Relaxed crystal structures

K2Te (Fm-3m), relaxed in PBE:
{"group": "Fm-3m", "cell": {"a": 8.231}, "sites": [["K", "8c", 0.25, 0.25, 0.25], ["Te", "4a", 0, 0, 0]]}

Rb2Te (Fm-3m), relaxed in PBE:
{"group": "Fm-3m", "cell": {"a": 8.602}, "sites": [["Rb", "8c", 0.25, 0.25, 0.25], ["Te", "4a", 0, 0, 0]]}

Cs2Te (Fm-3m), relaxed in PBE:
{"group": "Fm-3m", "cell": {"a": 9.004}, "sites": [["Cs", "8c", 0.25, 0.25, 0.25], ["Te", "4a", 0, 0, 0]]}

Cs2Te (Pnma), no spin, relaxed in PBE:
{"group": "Pnma", "cell": {"a": 9.618, "b": 5.881, "c": 11.619}, "sites": [["Te", "4c", 0.2468, 0.25, 0.1135], ["Cs", "4c", 0.1449, 0.25, 0.4271], ["Cs", "4c", 0.0261, 0.25, 0.8293]]}

Cs2Pt (Fm-3m), relaxed in PBE:
{"group": "Fm-3m", "cell": {"a": 8.237}, "sites": [["Cs", "8c", 0.25, 0.25, 0.25], ["Pt", "4a", 0, 0, 0]]}

Cs2Pt (P63/mmc), no spin, relaxed in PBE:
{"group": "P6_3/mmc", "cell": {"a": 5.816, "c": 8.248}, "sites": [["Cs", "2a", 0, 0, 0], ["Cs", "2d", "1/3", "2/3", 0.75], ["Pt", "2c", "1/3", "2/3", 0.25]]}

Ba2Pb (Fm-3m), relaxed in PBE:
{"group": "Fm-3m", "cell": {"a": 8.521}, "sites": [["Ba", "8c", 0.25, 0.25, 0.25], ["Pb", "4a", 0, 0, 0]]}

Cs2Tl (Fm-3m), relaxed in PBE:
{"group": "Fm-3m", "cell": {"a": 9.604}, "sites": [["Cs", "8c", 0.25, 0.25, 0.25], ["Tl", "4a", 0, 0, 0]]}

Cs2Hg (Fm-3m), relaxed in PBE:
{"group": "Fm-3m", "cell": {"a": 9.446}, "sites": [["Cs", "8c", 0.25, 0.25, 0.25], ["Hg", "4a", 0, 0, 0]]}

Rb2Hg (Fm-3m), relaxed in PBE:
{"group": "Fm-3m", "cell": {"a": 8.957}, "sites": [["Rb", "8c", 0.25, 0.25, 0.25], ["Hg", "4a", 0, 0, 0]]}
